Relaxed surfaces of Ti2Si3 (Pmmn)

Miller indices refer to the conventional cell with roughly a = 3.5 Å, b = 3.6 Å, c = 11.4 Å. A slab's termination, or an adsorbate's site, needn't be the most stable one. Unless it was free, the lattice is the bulk crystal's, which may come from another functional.

A (112) slab (24 Si and 16 Ti atoms), relaxed in RPBE:
40
Lattice="5.0694 0 0 -0.0416 12.6597 0 0 0 22.9249" pbc="T T F"
Si 3.794 2.862 7.265
Si 0.087 0.915 7.68
Ti 2.619 0.397 7.802
Ti 1.323 3.315 7.767
Si -0.004 7.835 7.91
Si 1.28 10.647 7.928
Si 3.824 10.653 7.94
Si 1.322 5.848 8.314
Ti 3.861 5.226 8.41
Ti 2.543 8.286 8.414
Si 1.289 1.755 9.742
Ti 3.84 2.333 9.886
Ti 0.01 11.992 10.004
Si 2.546 12.432 10.238
Si 2.556 6.628 10.338
Si 3.834 9.637 10.275
Si 1.31 9.656 10.297
Ti 1.326 4.225 10.624
Ti 0.048 7.257 10.567
Si 3.87 4.718 10.912
Si 3.838 0.837 12.013
Ti 1.313 1.33 12.301
Ti 2.549 10.958 12.358
Si 1.287 8.559 12.628
Si 3.833 8.578 12.65
Si 0.041 11.587 12.587
Si 0.052 5.783 12.687
Ti 2.587 6.223 12.921
Ti 3.868 3.222 13.039
Si 1.35 3.801 13.183
Ti 3.848 0.329 14.515
Ti 0.054 9.929 14.51
Si 1.275 12.367 14.611
Si 1.317 7.568 14.997
Si 3.843 7.562 14.985
Si 2.601 10.38 15.015
Ti 0.02 5.159 15.123
Ti 1.316 2.24 15.158
Si 2.552 4.64 15.245
Si 3.914 2.693 15.66

A (112) slab with H added as an adsorbate (1 H, 48 Si and 32 Ti atoms), relaxed in RPBE with the first 40 atoms held:
81
Lattice="10.1388 0 0 -0.0416 12.6597 0 0 0 22.9249" pbc="T T F"
Si 3.794 2.862 6.015
Si 8.864 2.862 6.015
Si 0.087 0.915 6.43
Si 5.156 0.915 6.43
Ti 1.323 3.315 6.517
Ti 6.392 3.315 6.517
Ti 2.619 0.397 6.552
Ti 7.688 0.397 6.552
Si -0.004 7.835 6.66
Si 5.065 7.835 6.66
Si 1.28 10.647 6.678
Si 6.35 10.647 6.678
Si 3.824 10.653 6.69
Si 8.893 10.653 6.69
Si 1.322 5.848 7.064
Si 6.392 5.848 7.064
Ti 3.861 5.226 7.16
Ti 8.93 5.226 7.16
Ti 2.543 8.286 7.164
Ti 7.613 8.286 7.164
Si 1.289 1.755 8.492
Si 6.358 1.755 8.492
Ti 3.84 2.333 8.636
Ti 8.909 2.333 8.636
Ti 0.01 11.992 8.754
Ti 5.08 11.992 8.754
Si 3.834 9.637 9.025
Si 8.903 9.637 9.025
Si 1.31 9.656 9.047
Si 6.38 9.656 9.047
Si 2.546 12.432 8.988
Si 7.615 12.432 8.988
Si 2.556 6.628 9.088
Si 7.625 6.628 9.088
Ti 0.048 7.257 9.317
Ti 5.117 7.257 9.317
Ti 1.326 4.225 9.374
Ti 6.395 4.225 9.374
Si 3.87 4.718 9.662
Si 8.939 4.718 9.662
Si 3.844 0.835 10.764
Si 8.913 0.83 10.768
Ti 1.318 1.327 11.054
Ti 6.384 1.328 11.05
Ti 2.553 10.959 11.107
Ti 7.62 10.957 11.107
Si 0.051 11.58 11.33
Si 5.114 11.583 11.337
Si 0.057 5.774 11.435
Si 5.129 5.782 11.435
Si 1.295 8.559 11.377
Si 3.839 8.578 11.401
Si 6.365 8.557 11.377
Si 8.91 8.579 11.402
Ti 2.591 6.222 11.663
Ti 7.666 6.22 11.673
Ti 3.87 3.223 11.789
Ti 8.941 3.222 11.782
Si 1.353 3.792 11.926
Si 6.422 3.795 11.935
Ti 3.858 0.334 13.269
Ti 8.938 0.289 13.271
Ti 0.066 9.931 13.26
Ti 5.132 9.925 13.26
Si 1.292 12.373 13.352
Si 6.353 12.364 13.356
Si 1.326 7.567 13.748
Si 3.837 7.555 13.742
Si 6.393 7.565 13.747
Si 8.916 7.568 13.744
Si 2.618 10.4 13.773
Si 7.68 10.379 13.771
Ti 6.337 2.24 13.912
Ti 1.286 2.26 13.912
Ti 0.039 5.143 13.871
Ti 5.095 5.156 13.874
Si 2.576 4.67 13.964
Si 7.62 4.654 13.993
Si 8.887 2.607 14.337
Si 3.885 2.702 14.421
H 0.116 3.461 14.993

A (112) slab with H added as an adsorbate (1 H, 48 Si and 32 Ti atoms), relaxed in RPBE with the first 40 atoms held:
81
Lattice="10.1388 0 0 -0.0416 12.6597 0 0 0 22.9249" pbc="T T F"
Si 3.794 2.862 6.015
Si 8.864 2.862 6.015
Si 0.087 0.915 6.43
Si 5.156 0.915 6.43
Ti 1.323 3.315 6.517
Ti 6.392 3.315 6.517
Ti 2.619 0.397 6.552
Ti 7.688 0.397 6.552
Si -0.004 7.835 6.66
Si 5.065 7.835 6.66
Si 1.28 10.647 6.678
Si 6.35 10.647 6.678
Si 3.824 10.653 6.69
Si 8.893 10.653 6.69
Si 1.322 5.848 7.064
Si 6.392 5.848 7.064
Ti 3.861 5.226 7.16
Ti 8.93 5.226 7.16
Ti 2.543 8.286 7.164
Ti 7.613 8.286 7.164
Si 1.289 1.755 8.492
Si 6.358 1.755 8.492
Ti 3.84 2.333 8.636
Ti 8.909 2.333 8.636
Ti 0.01 11.992 8.754
Ti 5.08 11.992 8.754
Si 3.834 9.637 9.025
Si 8.903 9.637 9.025
Si 1.31 9.656 9.047
Si 6.38 9.656 9.047
Si 2.546 12.432 8.988
Si 7.615 12.432 8.988
Si 2.556 6.628 9.088
Si 7.625 6.628 9.088
Ti 0.048 7.257 9.317
Ti 5.117 7.257 9.317
Ti 1.326 4.225 9.374
Ti 6.395 4.225 9.374
Si 3.87 4.718 9.662
Si 8.939 4.718 9.662
Si 3.849 0.837 10.762
Si 8.913 0.836 10.779
Ti 1.316 1.322 11.052
Ti 6.392 1.336 11.054
Ti 2.563 10.954 11.098
Ti 7.627 10.951 11.107
Si 0.045 11.567 11.315
Si 5.124 11.587 11.334
Si 0.055 5.775 11.438
Si 5.12 5.783 11.432
Si 1.296 8.552 11.373
Si 3.842 8.576 11.402
Si 6.365 8.561 11.373
Si 8.912 8.578 11.398
Ti 2.587 6.219 11.674
Ti 7.656 6.228 11.656
Ti 3.869 3.22 11.789
Ti 8.935 3.23 11.81
Si 1.35 3.789 11.944
Si 6.419 3.807 11.935
Ti 0.072 9.928 13.248
Ti 3.871 0.328 13.266
Ti 8.977 0.359 13.306
Ti 5.144 9.935 13.258
Si 1.332 12.319 13.277
Si 6.375 12.374 13.342
Si 3.836 7.559 13.737
Si 6.394 7.571 13.745
Si 8.906 7.562 13.74
Si 1.319 7.57 13.75
Si 2.627 10.348 13.768
Si 7.698 10.388 13.775
Ti 1.281 2.207 13.915
Ti 6.406 2.258 13.918
Ti 0.015 5.155 13.878
Ti 5.076 5.159 13.868
Si 2.548 4.632 13.998
Si 7.601 4.716 13.965
Si 3.914 2.692 14.409
Si 8.949 2.78 14.457
H 10.067 1.125 14.639

A (112) slab with H added as an adsorbate (1 H, 48 Si and 32 Ti atoms), relaxed in RPBE with the first 40 atoms held:
81
Lattice="10.1388 0 0 -0.0416 12.6597 0 0 0 22.9249" pbc="T T F"
Si 3.794 2.862 6.015
Si 8.864 2.862 6.015
Si 0.087 0.915 6.43
Si 5.156 0.915 6.43
Ti 1.323 3.315 6.517
Ti 6.392 3.315 6.517
Ti 2.619 0.397 6.552
Ti 7.688 0.397 6.552
Si -0.004 7.835 6.66
Si 5.065 7.835 6.66
Si 1.28 10.647 6.678
Si 6.35 10.647 6.678
Si 3.824 10.653 6.69
Si 8.893 10.653 6.69
Si 1.322 5.848 7.064
Si 6.392 5.848 7.064
Ti 3.861 5.226 7.16
Ti 8.93 5.226 7.16
Ti 2.543 8.286 7.164
Ti 7.613 8.286 7.164
Si 1.289 1.755 8.492
Si 6.358 1.755 8.492
Ti 3.84 2.333 8.636
Ti 8.909 2.333 8.636
Ti 0.01 11.992 8.754
Ti 5.08 11.992 8.754
Si 3.834 9.637 9.025
Si 8.903 9.637 9.025
Si 1.31 9.656 9.047
Si 6.38 9.656 9.047
Si 2.546 12.432 8.988
Si 7.615 12.432 8.988
Si 2.556 6.628 9.088
Si 7.625 6.628 9.088
Ti 0.048 7.257 9.317
Ti 5.117 7.257 9.317
Ti 1.326 4.225 9.374
Ti 6.395 4.225 9.374
Si 3.87 4.718 9.662
Si 8.939 4.718 9.662
Si 3.849 0.83 10.762
Si 8.918 0.829 10.761
Ti 1.321 1.323 11.048
Ti 6.395 1.327 11.052
Ti 2.555 10.958 11.108
Ti 7.625 10.956 11.104
Si 1.29 8.577 11.318
Si 0.045 11.573 11.334
Si 5.119 11.58 11.334
Si 0.049 5.769 11.446
Si 5.116 5.779 11.441
Si 3.836 8.574 11.409
Si 6.362 8.556 11.375
Si 8.907 8.574 11.393
Ti 2.57 6.228 11.698
Ti 7.655 6.22 11.673
Ti 3.877 3.214 11.784
Ti 8.942 3.215 11.784
Si 1.356 3.788 11.922
Si 6.425 3.799 11.933
Ti 3.861 0.318 13.264
Ti 8.928 0.326 13.266
Ti 0.079 9.91 13.256
Ti 5.137 9.924 13.264
Si 1.284 12.359 13.352
Si 6.361 12.36 13.355
Si 1.335 7.615 13.732
Si 3.843 7.57 13.734
Si 8.897 7.569 13.707
Si 6.392 7.564 13.752
Si 2.627 10.408 13.781
Si 7.693 10.378 13.761
Ti 1.333 2.226 13.899
Ti 6.412 2.234 13.907
Ti 0.065 5.183 13.914
Ti 5.108 5.154 13.881
Si 2.581 4.573 13.953
Si 7.645 4.638 13.983
Si 3.939 2.666 14.417
Si 9.004 2.695 14.407
H 1.144 6.499 14.916
